Relaxed structures: amorphous SiO2/HfO2 with an oxide layer of 75% Ti and 25% Ba

Each slab has the added oxide between SiO2 below and HfO2 above. Learned potentials melted, quenched and relaxed it. DFT then relaxed only its middle, for up to 12 steps.

A slab (Ba2Hf24O110Si24Ti6), relaxed in r2SCAN:
166
Lattice="10.5 0 0 0 10.5 0 0 0 29" pbc="T T F"
O 0.84 8.941 5.229
O 9.098 7.178 5.471
O 5.346 7.885 5.548
O 3.725 9.862 5.492
O 8.989 4.465 5.733
O 6.382 10.398 5.682
O 1.665 0.791 5.795
O 8.192 1.866 5.888
O 4.191 5.452 5.924
O 6.791 5.821 5.948
Si 2.143 9.735 5.933
O 2.261 3.598 5.96
Si 9.937 8.491 6.008
Si 5.168 9.394 6.115
O 8.937 9.77 6.097
Si 8.383 5.905 6.218
Si 5.375 6.476 6.346
Si 7.77 0.373 6.396
Si 1.586 2.216 6.557
Si 9.028 3.075 6.585
O 0.037 2.566 6.763
Si 2.922 4.879 6.752
O 1.899 6.135 6.99
O 2.336 8.826 7.294
O 10.449 7.977 7.462
O 5.347 9.317 7.744
O 8.534 5.994 7.843
Si 1.474 7.513 7.77
O 2.355 1.893 7.944
O 5.153 6.781 7.943
O 7.542 0.557 7.992
O 8.458 3.424 8.083
O 3.437 4.273 8.182
Si 5.214 8.133 8.858
Si 2.932 2.97 8.997
Si 8.52 4.809 8.953
O 1.618 7.288 9.348
Si 7.291 10.175 9.4
O 6.752 8.569 9.455
O 9.908 4.716 9.801
O 1.582 3.31 9.865
O 4.068 8.125 9.931
O 8.848 10.114 9.936
O 4.164 2.652 9.973
O 7.366 5.117 9.994
O 6.338 0.366 10.505
O 9.712 2.112 10.548
Si 2.743 7.387 10.534
Si 0.147 3.451 10.55
O 0.875 0.158 10.69
Si 9.812 0.527 10.93
O 3.079 5.953 11.108
Ba 9.165 7.6 11.216
Si 4.509 3.237 11.494
O 3.903 0.086 11.636
O 5.492 4.528 11.609
Si 7.032 5.021 11.614
O 2.131 8.381 11.627
Si 5.442 0.557 11.884
Ti 2.154 10.138 11.913
O 0.306 3.912 12.111
O 5.431 2.127 12.181
O 3.097 3.464 12.193
O 8.115 3.972 12.297
O 7.232 6.429 12.305
O 9.306 10.466 12.366
Ti 2.288 5.106 12.564
O 0.821 6.356 12.641
Si 9.494 3.885 13.201
O 6.057 10.414 13.214
O 1.262 10.288 13.448
O 9.674 2.503 13.95
O 9.714 7.998 13.853
O 3.076 5.5 14.037
O 9.564 5.279 14.079
Si 0.087 6.606 14.071
Ti 9.597 9.841 14.118
Si 6.544 0.39 14.725
O 2.877 2.018 14.812
O 7.956 9.985 14.777
O 7.147 1.908 14.883
Ba 6.368 5.569 15.025
Ti 1.695 0.618 15.134
O 1.037 6.767 15.322
O 10.271 0.367 15.565
Ti 8.829 1.984 15.685
O 5.479 0.111 15.854
O 4.516 3.965 15.944
Si 3.22 2.984 16.034
O 2.487 9.989 15.965
Hf 2.75 5.908 16.064
O 4.486 6.944 16.05
O 9.212 3.572 16.288
O 1.924 3.973 16.274
O 8.611 1.234 17.388
O 3.537 2.197 17.442
O 6.405 5.422 17.732
O 0.788 1.937 17.795
Hf 0.019 4.05 17.785
O 9.3 5.776 17.829
O 1.26 5.871 17.772
O 9.139 8.797 17.822
O 6.387 8.886 17.8
O 3.899 8.95 17.846
Hf 5.151 0.081 17.875
O 6.113 2.024 17.926
O 3.802 5.473 17.896
O 1.031 8.892 17.983
Hf 10.263 0.085 18.123
Hf 5.021 7.279 18.067
Hf 5.07 3.762 18.173
Ti 10.275 7.334 18.419
O 8.885 3.588 19.052
Hf 7.677 1.907 19.236
Hf 2.333 1.999 19.249
O 3.592 0.401 19.299
Hf 7.788 5.455 19.265
Hf 7.718 8.937 19.325
Hf 2.515 9.05 19.322
Hf 2.476 5.534 19.419
O 8.912 0.211 19.615
O 3.62 3.65 19.585
O 1.07 3.855 19.631
O 3.613 7.263 19.611
O 6.353 0.158 19.68
O 6.392 7.162 19.725
O 8.931 7.235 19.742
O 1.099 0.261 19.765
O 6.42 3.785 19.773
O 1.063 7.21 19.85
O 2.243 1.979 21.441
O 7.491 1.99 21.432
O 2.244 5.485 21.439
O 7.494 5.476 21.432
O 2.241 8.981 21.44
O 7.489 8.978 21.431
O 4.965 1.984 21.627
O 10.217 1.984 21.626
O 4.968 5.482 21.625
O 10.22 5.484 21.631
O 4.963 8.983 21.628
O 10.215 8.983 21.626
Hf 0.834 0.233 21.922
Hf 6.08 0.233 21.915
Hf 0.837 3.733 21.923
Hf 6.088 3.733 21.918
Hf 0.836 7.234 21.924
Hf 6.083 7.233 21.914
Hf 3.502 1.981 23.022
Hf 8.749 1.982 23.016
Hf 3.505 5.481 23.02
Hf 8.749 5.48 23.018
Hf 3.499 8.981 23.023
Hf 8.747 8.981 23.015
O 2.208 0.231 23.394
O 4.651 0.233 23.447
O 7.457 0.234 23.38
O 9.898 0.232 23.444
O 2.213 3.734 23.392
O 4.655 3.732 23.445
O 7.46 3.735 23.393
O 9.902 3.731 23.446
O 2.211 7.234 23.396
O 4.653 7.231 23.444
O 7.459 7.23 23.384
O 9.899 7.234 23.448

A slab (Ba2Hf24O110Si24Ti6), relaxed in r2SCAN:
166
Lattice="10.5 0 0 0 10.5 0 0 0 29" pbc="T T F"
O 9.739 0.756 5.121
O 1.187 9.284 5.251
O 9.006 8.667 5.449
O 8.738 3.546 5.548
O 8.251 6.157 5.532
Si 10.173 9.781 5.707
O 3.973 8.956 5.85
O 2.245 6.961 5.908
O 6.047 0.08 5.966
Si 9.345 2.083 6.032
O 5.645 2.652 6.057
O 3.972 4.904 6.057
O 6.487 8.022 6.119
Si 2.411 8.58 6.122
Si 8.047 7.609 6.246
Si 8.325 4.835 6.469
Si 5.438 9.182 6.525
O 3.032 2.526 6.575
O 0.265 2.458 6.698
Si 4.377 3.445 6.689
Si 6.451 1.424 6.769
Si 2.793 5.747 6.836
O 8.058 1.578 6.892
Si 1.647 2.975 7.33
O 1.712 4.614 7.308
O 6.914 4.845 7.316
O 10.213 9.863 7.328
O 9.506 5.06 7.582
O 2.159 9.079 7.658
O 8.411 7.379 7.855
O 3.34 6.514 8.148
O 4.755 3.789 8.249
O 5.422 9.258 8.168
O 5.941 1.275 8.302
O 0.404 7.352 8.251
Si 0.667 8.96 8.272
Si 9.608 6.411 8.48
Si 6.05 4.673 8.697
O 1.731 2.239 8.759
Si 5.218 0.082 9.102
O 5.58 6.057 9.372
O 3.756 0.666 9.511
Si 4.039 6.551 9.603
O 6.933 3.834 9.759
O 0.531 9.344 9.831
O 8.316 1.404 10.016
Si 2.573 1.66 10.015
O 9.566 5.938 10.002
O 3.97 7.983 10.359
O 6.091 10.313 10.404
O 3.265 5.45 10.481
Si 7.811 2.841 10.664
O 1.665 0.788 11.021
O 3.083 2.883 10.989
Si 7.36 0.533 11.056
O 9.051 3.648 11.267
O 0.98 4.523 11.307
Si 9.922 5.03 11.305
Si 1.037 9.819 11.28
Si 2.579 4.391 11.454
O 6.858 2 11.761
Si 3.771 8.433 11.946
O 8.045 9.926 11.95
O 2.114 8.814 12.051
O 4.485 9.701 12.52
O 10.498 9.901 12.508
O 9.528 5.894 12.566
O 4.057 7.059 12.761
O 3.162 4.597 12.962
Ba 4.502 1.489 13.358
Ti 8.738 9.707 13.644
Si 3.909 5.828 13.801
O 2.08 0.696 14.144
Ti 1.286 9.667 14.1
O 7.844 0.718 14.206
O 5.308 5.219 14.341
Ti 9.906 5.805 14.398
O 0.083 7.69 14.384
O 7.692 8.411 14.386
O 0.672 4.71 14.584
O 8.416 4.569 14.882
O 10.205 10.102 14.955
O 3.091 6.421 15.068
Ba 0.048 2.352 15.231
O 6.33 2.617 15.281
Si 7.154 1.253 15.587
Hf 6.681 4.567 15.631
O 1.915 8.865 15.741
O 5.135 8.252 15.882
O 6.013 0.22 16.107
Ti 7.007 8.161 16.085
Ti 10.408 8.188 16.147
O 9.543 6.471 16.212
Ti 3.428 7.816 16.229
O 8.384 1.365 16.627
O 7.055 6.424 16.68
O 8.754 8.917 16.698
O 0.792 1.828 17.645
O 7.375 4.035 17.641
O 3.399 6.803 17.743
O 0.696 7.282 17.715
O 3.199 4.14 17.837
Hf 8.832 5.462 17.833
O 0.098 4.466 17.912
O 6.825 9.034 17.946
O 3.49 9.332 17.879
Hf 5.259 10.447 17.989
O 0.125 9.8 18.115
Hf 8.614 0.017 18.166
O 3.834 1.374 18.253
Hf 1.855 5.529 18.294
Hf 1.939 0.372 18.417
O 6.69 1.115 18.759
O 8.747 6.912 19.18
O 9.064 1.668 19.343
Hf 0.175 2.866 19.346
Hf 7.254 2.942 19.412
Hf 3.531 3.027 19.396
Hf 3.64 7.949 19.5
Hf 0.171 8.207 19.45
O 5.34 6.851 19.626
Hf 6.961 7.89 19.602
O 1.842 1.677 19.901
O 5.397 3.691 19.864
O 1.815 4.234 19.943
O 8.856 4.2 19.86
O 1.872 6.871 19.855
O 1.865 9.422 19.935
O 5.27 9.439 19.908
O 8.775 9.359 19.916
O 0.08 3.002 21.587
O 3.605 3.003 21.59
O 7.093 3 21.593
O 0.095 8.253 21.585
O 3.615 8.254 21.583
O 7.105 8.251 21.588
O 0.096 0.28 21.778
O 3.6 0.282 21.776
O 7.099 0.282 21.785
O 0.097 5.528 21.785
O 3.603 5.529 21.786
O 7.099 5.531 21.791
Hf 1.847 4.422 22.07
Hf 5.35 4.416 22.079
Hf 8.845 4.415 22.076
Hf 1.849 9.671 22.063
Hf 5.351 9.667 22.066
Hf 8.846 9.666 22.069
Hf 0.092 1.753 23.17
Hf 3.597 1.752 23.171
Hf 7.095 1.753 23.178
Hf 0.101 7.005 23.171
Hf 3.606 7.007 23.17
Hf 7.103 7.007 23.177
O 1.839 3.052 23.537
O 1.856 8.305 23.534
O 5.356 8.303 23.546
O 8.851 8.302 23.548
O 1.846 0.612 23.588
O 5.342 0.607 23.594
O 8.847 0.607 23.596
O 5.344 3.05 23.555
O 8.838 3.05 23.554
O 1.851 5.865 23.594
O 5.35 5.861 23.602
O 8.854 5.86 23.6

A slab (Ba2Hf24O110Si24Ti6), relaxed in r2SCAN:
166
Lattice="10.5 0 0 0 10.5 0 0 0 29" pbc="T T F"
O 8.508 2.124 5.313
O 8 7.351 5.323
O 0.157 7.94 5.28
O 2.84 7.321 5.363
O 0.565 1.267 5.467
O 5.411 6.386 5.528
O 2.162 9.77 5.477
O 5.884 2.443 5.552
O 3.276 1.653 5.683
O 7.429 4.682 5.681
O 9.048 9.944 5.678
Si 9.534 1 5.946
Si 1.643 8.293 5.86
Si 9.2 8.319 5.929
Si 7.337 3.072 5.986
Si 6.974 6.236 5.999
Si 1.981 0.748 6.092
Si 3.934 6.487 6.222
O 3.195 5.057 6.447
Si 4.66 1.943 6.502
O 4.979 0.571 7.318
O 9.583 1.3 7.549
O 9.196 7.953 7.532
O 1.437 8.235 7.457
O 7.467 2.858 7.594
O 4.41 3.12 7.591
O 7.012 6.582 7.6
O 1.915 0.639 7.738
Si 3.121 4.091 7.735
O 4.149 7.168 7.664
O 1.792 3.168 7.867
O 7.395 0.229 8.164
Si 8.22 1.629 8.352
Si 5.835 0.018 8.571
Si 8.152 7.243 8.561
O 5.5 9.002 8.69
Si 1.863 1.843 8.829
Si 4.414 7.892 9.081
Si 1.437 8.199 9.062
O 3.291 4.836 9.181
O 0.389 9.355 9.497
O 8.391 6.001 9.601
O 2.975 8.495 9.581
O 0.497 1.778 9.667
O 8.239 8.488 9.685
O 5.587 0.976 9.826
O 8.155 2.207 9.825
O 3.035 1.452 9.874
O 0.919 6.893 9.915
O 5.217 7.265 10.336
Si 9.54 9.149 10.41
Si 4.412 1.661 10.68
Si 3.358 4.356 10.758
O 4.569 3.236 10.882
O 9.307 0.14 10.965
Si 10.428 1.317 11.092
Si 8.247 5.721 11.213
O 1.95 3.754 11.264
Si 8.035 2.672 11.354
O 7.635 4.231 11.499
Si 0.464 6.905 11.537
O 10.059 8.287 11.68
O 9.62 2.583 11.755
O 3.77 5.518 11.75
O 9.795 5.761 11.792
Si 5.893 7.766 11.756
O 6.373 9.366 11.792
O 7.219 6.801 11.916
O 4.575 0.801 12.082
O 1.078 1.121 12.176
O 7.093 1.599 12.151
Si 6.123 0.32 12.527
O 1.705 7.06 12.517
Ba 2.466 9.523 12.808
O 4.72 7.701 12.889
Hf 1.194 3.148 13.039
Ti 3.675 6.157 13.46
O 2.014 4.837 14.036
O 5.175 5.266 13.994
O 6.179 0.074 14.129
O 2.449 2.149 14.136
O 10.023 3.155 14.143
O 5.566 2.659 14.982
O 1.578 10.015 15.198
Ti 6.014 4.375 15.3
O 3.305 6.761 15.305
O 7.819 4.49 15.408
O 0.578 7.249 15.534
Ti 1.501 5.668 15.625
Ti 6.11 1.104 15.667
Hf 2.192 1.298 15.818
Ti 9.378 3.385 15.751
O 7.83 1.679 16.144
O 10.436 4.8 16.182
O 4.105 1.015 16.263
O 0.321 1.958 16.323
Hf 0.89 8.82 16.62
Ba 7.912 6.891 16.702
O 5.544 5.378 16.78
O 2.446 5.263 17.207
Hf 4.059 6.722 17.278
O 9.543 8.8 17.399
O 6.085 0.412 17.564
O 2.48 8.123 17.648
O 5.577 8.065 17.55
O 2.45 2.583 17.763
O 1.563 0.124 17.92
O 5.963 2.933 17.903
O 9.3 3.109 17.853
Hf 4.331 1.712 18.175
Ti 0.481 1.811 18.157
Hf 7.722 1.651 18.253
O 9.626 0.738 18.68
O 7.685 5.407 18.883
O 4.163 5.511 19.049
Hf 2.345 4.356 19.074
Hf 5.851 9.305 19.133
O 0.61 5.388 19.216
O 4.113 0.134 19.304
Hf 5.921 4.444 19.25
Hf 2.492 9.307 19.321
Hf 9.19 9.348 19.319
Hf 9.397 4.446 19.356
O 7.473 0.099 19.527
O 0.681 2.893 19.708
O 7.589 8.139 19.672
O 4.118 3.05 19.751
O 7.621 3.002 19.821
O 4.125 8.187 19.791
O 0.6 8.587 19.759
O 2.367 4.167 21.403
O 5.864 4.173 21.4
O 9.366 4.167 21.398
O 2.368 9.415 21.402
O 5.865 9.422 21.398
O 9.362 9.418 21.399
O 2.365 1.638 21.594
O 5.864 1.645 21.592
O 9.366 1.641 21.594
O 2.365 6.888 21.596
O 5.865 6.895 21.599
O 9.365 6.89 21.589
Hf 0.616 2.755 21.884
Hf 4.114 2.758 21.884
Hf 7.616 2.759 21.881
Hf 0.616 8.004 21.881
Hf 4.114 8.007 21.886
Hf 7.616 8.009 21.882
Hf 2.365 0.168 22.986
Hf 5.864 0.172 22.982
Hf 9.364 0.17 22.984
Hf 2.364 5.418 22.987
Hf 5.864 5.422 22.987
Hf 9.364 5.421 22.981
O 0.615 1.316 23.413
O 4.114 1.318 23.41
O 7.614 1.319 23.407
O 0.615 4.125 23.355
O 4.116 4.126 23.358
O 7.615 4.127 23.355
O 0.612 6.567 23.41
O 4.113 6.567 23.414
O 7.618 6.569 23.409
O 0.613 9.374 23.352
O 4.116 9.376 23.359
O 7.615 9.377 23.357

A slab (Ba2Hf24O110Si24Ti6), relaxed in r2SCAN:
166
Lattice="10.5 0 0 0 10.5 0 0 0 30" pbc="T T F"
O 2.934 7.616 5.489
O 2.021 5.082 5.642
O 2.283 10.496 5.857
O 10.009 3.853 6.008
O 4.697 5.555 6.047
Si 3.159 6.142 6.173
O 1.854 2.555 6.262
O 7.084 4.106 6.263
Si 1.091 3.98 6.441
Si 2.674 8.983 6.371
O 6.705 0.15 6.621
Si 2.622 1.268 6.841
O 4.266 1.364 6.829
O 9.384 10.019 6.818
Si 8.585 3.684 6.854
Si 6.032 5.204 6.937
O 4.204 9.258 6.948
Si 5.177 0.056 7.228
O 8.49 2.088 7.198
O 6.965 6.523 7.19
O 1.292 8.655 7.202
Si 8.154 0.487 7.349
O 9.471 7.399 7.421
Si 10.236 8.835 7.614
O 2.877 6.383 7.76
O 1.141 4.42 8.007
O 8.774 4.814 8.035
Si 8.352 6.4 8.053
O 2.164 1.002 8.401
O 5.543 4.683 8.411
Si 2.068 5.465 8.823
O 5.476 10.496 8.791
O 8.065 0.122 8.927
O 10.206 9.215 9.194
O 8.184 6.794 9.616
O 3.181 4.709 9.72
Si 4.784 4.636 9.805
Si 1.942 0.646 9.949
O 1.129 6.275 9.851
O 3.04 9.916 10.126
Si 9.317 10.355 10.135
Si 4.686 10.023 10.169
O 0.41 0.603 10.406
O 5.101 3.203 10.479
O 5.425 5.846 10.641
O 5.28 8.587 10.648
O 2.628 1.937 10.778
Si 8.55 7.525 11.04
O 8.788 9.083 11.104
O 8.671 1.07 11.218
O 4.912 0.711 11.282
Si 4.19 2.16 11.332
Si 0.776 5.953 11.412
Si 5.599 7.231 11.481
O 0.666 4.335 11.641
O 9.781 6.61 11.674
Ba 8.151 4.18 11.751
O 7.179 7.169 11.902
O 1.961 6.581 12.317
Si 8.008 1.191 12.691
O 6.776 2.233 12.698
O 3.733 2.9 12.714
Ti 1.799 3.103 12.677
O 4.591 7.041 12.714
O 7.641 10.23 13.28
O 1.312 1.552 13.417
Si 3.124 6.941 13.405
O 9.072 2.051 13.706
O 1.601 4.051 14.132
O 2.835 8.311 14.163
O 8.718 4.883 14.322
O 3.179 5.843 14.59
O 7.933 7.898 14.608
Si 7.157 9.336 14.554
O 5.536 9.403 14.568
O 3.191 0.295 14.725
Si 1.665 0.789 14.826
Ba 5.183 1.867 14.763
Ti 8.97 3.243 15.106
Si 1.784 5.268 15.248
O 0.594 6.37 15.198
O 0.464 10.273 15.159
Ti 3.888 9.068 15.441
Hf 9.148 6.617 15.572
O 7.177 3.198 15.714
O 7.634 10.238 15.822
O 10.414 3.928 16.051
O 1.787 1.802 16.16
Hf 9.47 10.212 16.454
O 2.193 4.68 16.713
O 9.276 1.75 16.792
O 4.555 8.053 16.752
Ti 6.807 4.324 17.04
O 8.242 5.53 17.038
O 9.337 8.2 16.968
O 2.717 9.612 16.991
O 5.029 4.29 17.193
Ti 1.01 3.127 17.255
O 4.332 1.317 17.653
Ti 2.597 0.669 17.874
O 7.463 3.354 18.443
O 0.863 1.253 18.515
O 2.446 6.817 18.547
O 9.304 10.263 18.509
Hf 3.662 5.076 18.568
O 2.354 3.357 18.67
O 10.2 3.55 18.732
Hf 3.793 8.416 18.656
Hf 8.931 1.741 18.819
O 10.267 6.608 18.945
O 4.928 6.599 19.04
Hf 5.506 2.064 19.055
Hf 9.124 8.33 19.121
Hf 8.926 5.147 19.232
O 7.728 6.822 19.228
O 2.666 10.139 19.383
O 7.148 1.009 19.492
O 5.441 9.139 19.708
O 5.086 3.852 19.825
O 0.376 8.687 20.166
Hf 1.388 6.865 20.3
Hf 1.179 3.467 20.353
Hf 6.197 7.367 20.436
Hf 0.929 0.128 20.487
O 2.61 5.075 20.496
O 4.809 1.316 20.715
O 9.891 1.677 20.692
O 3.17 8.041 20.724
O 7.899 9.014 20.721
O 2.115 1.757 20.846
O 7.909 4.505 20.838
O 10.408 5.095 20.873
Hf 6.23 10.415 21.405
Hf 6.133 3.832 21.678
O 5.256 5.775 21.66
O 7.066 2.049 21.982
O 7.648 6.871 22.005
O 5.631 8.407 22.208
O 2.104 10.215 22.207
O 1.739 3.571 22.332
O 1.958 6.831 22.347
O 10.115 10.19 22.33
Hf 3.316 1.579 22.469
Hf 8.921 1.436 22.621
O 4.364 3.397 22.621
Hf 3.258 5.192 22.646
Hf 8.954 5.259 22.586
O 10.001 7.049 22.584
Hf 3.547 8.616 22.655
O 9.61 3.355 22.826
O 4.542 0.04 22.893
Hf 8.617 8.559 22.992
O 7.614 10.352 22.989
O 7.045 4.771 23.366
Hf 6.172 6.635 23.445
O 4.176 6.782 23.707
Hf 0.922 10.289 23.919
Hf 0.747 3.404 24.026
Hf 0.861 6.942 24.045
O 2.135 1.62 24.132
O 10.13 1.439 24.313
O 2.216 8.667 24.285
O 2.127 5.046 24.355
O 10.151 5.229 24.366
O 7.447 7.762 24.397
O 10.188 8.699 24.47

A slab (Ba2Hf24O110Si24Ti6), relaxed in r2SCAN:
166
Lattice="10.5 0 0 0 10.5 0 0 0 29" pbc="T T F"
O 0.076 7.246 5.057
O 2.615 6.814 5.233
O 3.907 4.44 5.638
O 7.717 6.801 5.586
O 5.443 2.107 5.724
O 1.752 9.341 5.699
O 6.523 4.466 5.774
Si 1.427 7.761 5.808
O 3.986 0.092 5.883
O 5.176 6.732 5.875
Si 9.23 7.217 5.986
Si 3.738 6.014 6.065
O 6.92 10.473 6.069
Si 5.208 3.607 6.2
O 9.103 8.836 6.172
Si 6.545 5.991 6.342
Si 5.449 0.635 6.403
Si 2.524 10.424 6.63
Si 8.323 10.082 6.84
O 1.488 1.186 6.856
O 9.348 0.839 7.042
O 9.539 5.99 7.03
O 10.342 3.313 7.071
O 1.266 7.563 7.425
Si 0.108 1.765 7.551
O 3.376 6.123 7.65
O 5.057 3.62 7.817
Si 10.142 4.735 7.851
O 5.37 0.556 8.022
O 6.45 5.825 7.993
O 2.964 9.984 8.149
O 7.96 9.428 8.266
Si 2.001 6.512 8.421
O 1.083 5.178 8.461
Si 5.653 4.68 8.88
Si 4.172 0.146 9.028
O 0.433 1.853 9.13
O 9.187 4.532 9.164
O 3.586 1.613 9.46
O 2.311 7.456 9.644
O 4.579 5.552 9.777
Si 7.844 9.005 9.868
O 6.263 3.723 10.08
O 4.695 9.919 10.303
O 6.506 8.183 10.377
O 9.148 8.288 10.6
O 7.717 10.432 10.577
Si 0.571 2.031 10.738
Si 9.536 4.734 10.743
Si 3.562 2.178 10.962
O 10.415 6.077 11.007
O 10.481 3.484 11.194
Si 2.471 7.517 11.208
O 10.115 0.878 11.309
O 3.577 3.743 11.297
Si 4.084 5.259 11.296
Si 5.306 8.839 11.33
O 2.034 1.767 11.411
O 7.805 2.231 11.447
Si 6.302 2.82 11.468
Si 8.541 0.825 11.604
O 5.045 1.758 11.552
O 8.191 5.049 11.6
O 2.662 5.983 11.725
Si 10.094 7.514 11.692
O 3.857 8.143 11.694
O 1.127 8.162 11.848
O 5.188 5.794 12.319
O 5.829 9.287 12.761
O 6.241 3.582 12.9
Ti 6.929 5.307 12.899
O 8.505 0.232 13.083
O 9.676 7.35 13.263
O 7.058 7.073 13.666
Ba 2.097 6.853 14.332
O 7.981 4.977 14.488
Si 8.594 0.709 14.603
Ti 8.59 6.773 14.748
Hf 5.981 8.793 14.688
O 8.384 2.287 14.833
O 2.219 9.278 15.021
O 7.421 10.297 15.286
O 4.884 10.443 15.281
O 9.882 0.097 15.388
O 4.531 7.593 15.407
Ti 9.148 3.842 15.782
O 9.932 5.665 15.802
O 7.65 7.89 15.93
Ti 1.004 9.755 16.122
Ba 6.122 2.31 16.309
O 0.064 2.914 16.33
O 10.332 8.22 16.417
O 1.985 0.964 16.515
O 2.276 6.588 16.804
Hf 3.721 10.344 16.811
Hf 8.635 9.45 16.888
O 8.097 3.788 17.225
Ti 4 7.126 17.209
O 5.053 5.724 17.547
O 7.882 0.649 17.646
Hf 0.36 6.456 17.59
O 4.959 8.859 17.642
Ti 0.655 1.76 17.672
O 2.231 9.155 17.657
O 0.047 10.457 17.935
O 1.01 4.689 18.143
O 4.697 0.935 18.176
O 8.889 5.983 18.507
O 8.42 8.91 18.834
O 1.885 2.114 18.957
O 9.713 2.266 19.034
O 4.979 3.496 19.049
Hf 8.478 3.933 19.241
O 3.829 7.213 19.216
O 0.406 7.609 19.284
Hf 8.489 0.591 19.526
Hf 4.993 5.477 19.546
Hf 1.282 9.348 19.472
Hf 4.97 8.852 19.628
O 7.232 2.292 19.736
Hf 5.316 1.798 19.848
Hf 1.452 3.854 19.799
Hf 8.32 7.215 19.887
O 6.366 7.407 19.857
O 6.941 4.965 20.214
O 3.213 9.818 20.231
O 6.476 10.321 20.218
O 10.109 4.56 20.348
O 3.147 4.772 20.295
O 10.191 10.203 20.355
O 1.444 1.05 21.905
O 4.935 1.05 21.904
O 8.441 1.045 21.902
O 1.448 6.297 21.886
O 4.931 6.298 21.887
O 8.441 6.291 21.884
O 1.443 3.768 22.098
O 4.943 3.768 22.098
O 8.442 3.763 22.088
O 1.446 9.022 22.088
O 4.941 9.022 22.088
O 8.443 9.018 22.081
Hf 3.192 4.885 22.376
Hf 6.693 4.879 22.372
Hf 10.193 4.879 22.372
Hf 3.193 10.141 22.385
Hf 6.693 10.135 22.38
Hf 10.194 10.135 22.381
Hf 1.443 2.298 23.492
Hf 4.942 2.299 23.491
Hf 8.443 2.296 23.488
Hf 1.445 7.545 23.472
Hf 4.941 7.547 23.473
Hf 8.443 7.544 23.467
O 10.194 6.248 23.84
O 6.691 6.251 23.838
O 3.192 1.003 23.867
O 6.693 1 23.858
O 10.193 0.998 23.86
O 3.193 3.447 23.911
O 6.696 3.445 23.91
O 10.189 3.443 23.909
O 3.191 6.252 23.851
O 3.193 8.695 23.904
O 6.695 8.691 23.899
O 10.191 8.688 23.897
